Relaxed point defects in Ir2Zn2B (Cmcm)

Each is one defect in a periodic cell, named by the atoms that it adds and removes. Nearby atoms may have rearranged, and its site needn't be the most stable one. Unless it was free, the lattice is the bulk crystal's, which may come from another functional.

One Zn vacancy (B18Ir36Zn35), relaxed in r2SCAN:
89
Lattice="8.453 0 0 0 0 -10.176 -21.1324 13.2376 0" pbc="T T T"
Ir -4.226 4.426 -9.865
Ir -7.047 4.457 -9.879
Ir -1.406 4.457 -9.879
Zn 0 1.995 -9.123
Zn -9.856 6.9 -9.069
Zn -7.05 6.9 -9.069
Zn -4.226 6.88 -9.058
B -12.679 9.547 -9.122
B -9.864 9.571 -9.114
B -7.042 9.571 -9.114
Ir -14.093 11.234 -9.058
Ir -11.266 11.234 -9.058
Ir -16.906 11.276 -9.096
Zn -2.79 2.302 -8.972
Zn 2.79 2.302 -8.972
Zn -5.638 4.746 -7.654
Zn -2.814 4.746 -7.654
Zn 0 4.693 -7.677
Ir -8.453 8.687 -7.65
B -12.679 12.144 -7.66
Ir 1.418 0.478 -7.573
Ir 4.226 0.497 -7.616
Ir 7.035 0.478 -7.573
Ir -11.271 8.671 -7.634
Ir -5.635 8.671 -7.634
B -18.308 12.132 -7.638
B -15.504 12.132 -7.638
Zn -2.825 2.342 -6.314
Zn 0 2.34 -6.344
Zn 2.825 2.342 -6.314
Zn -9.859 6.892 -6.235
Zn -7.047 6.892 -6.235
Zn -4.226 6.894 -6.223
B -12.679 9.54 -6.165
B -9.864 9.535 -6.167
B -7.042 9.535 -6.167
Ir -16.906 11.233 -6.206
Ir -14.088 11.228 -6.195
Ir -11.271 11.228 -6.195
Ir -7.046 4.454 -5.435
Ir -4.226 4.459 -5.422
Ir -1.407 4.454 -5.435
Zn -18.312 13.22 -5.1
Zn -15.5 13.22 -5.1
Zn -12.679 13.22 -5.1
Ir -11.272 8.749 -4.764
Ir -8.453 8.743 -4.777
Ir -5.634 8.749 -4.764
Ir -1.409 1.975 -4.004
Ir 1.409 1.975 -4.004
Ir 4.226 1.97 -3.992
B -5.637 3.668 -4.031
B -2.816 3.668 -4.031
B 0 3.663 -4.034
Zn -8.453 6.309 -3.974
Zn -5.633 6.311 -3.963
Zn -2.82 6.311 -3.963
Zn -15.505 10.861 -3.885
Zn -12.679 10.863 -3.855
Zn -9.854 10.861 -3.885
B 2.825 1.07 -2.561
B 5.628 1.07 -2.561
Ir -7.045 4.532 -2.564
Ir -1.408 4.532 -2.564
Ir -19.714 12.724 -2.626
Ir -16.906 12.706 -2.584
Ir -14.098 12.724 -2.626
B 0 1.059 -2.539
Ir -4.226 4.516 -2.549
Zn -12.679 8.51 -2.522
Zn -9.865 8.456 -2.545
Zn -7.04 8.456 -2.545
Zn -15.469 10.901 -1.227
Zn -9.89 10.901 -1.227
Ir 4.226 1.926 -1.103
Ir -1.413 1.968 -1.141
Ir 1.413 1.968 -1.141
B -5.637 3.631 -1.085
B -2.816 3.631 -1.085
B 0 3.655 -1.077
Zn -8.453 6.322 -1.14
Zn -5.63 6.302 -1.129
Zn -2.823 6.302 -1.129
Zn -12.679 11.207 -1.076
Ir -11.273 8.745 -0.319
Ir -5.633 8.745 -0.319
Ir -8.453 8.777 -0.334
Zn -18.461 13.22 -0.011
Zn -15.351 13.22 -0.011
